Relaxed surfaces of Hf2Nb2AsC3 (P63/mmc)

Miller indices refer to the conventional cell with roughly a = 3.3 Å, c = 22.4 Å. A slab's termination, or an adsorbate's site, needn't be the most stable one. Unless it was free, the lattice is the bulk crystal's, which may come from another functional.

A (0001) slab with As beyond the crystal's formula (As3C6Hf4Nb4), relaxed in r2SCAN:
17
Lattice="3.2787 0 0 -1.6393 2.8394 0 0 0 37.9436" pbc="T T F"
As 0 1.893 7.41
Nb 0 0 9.378
C 1.639 0.946 10.53
Hf 0 1.893 11.951
C 0 0 13.233
Hf 1.639 0.946 14.584
C 0 1.893 15.94
Nb 0 0 17.101
As 1.639 0.946 18.972
Nb 0 0 20.842
C 0 1.893 22.004
Hf 1.639 0.946 23.36
C 0 0 24.711
Hf 0 1.893 25.992
C 1.639 0.946 27.413
Nb 0 0 28.565
As 0 1.893 30.533
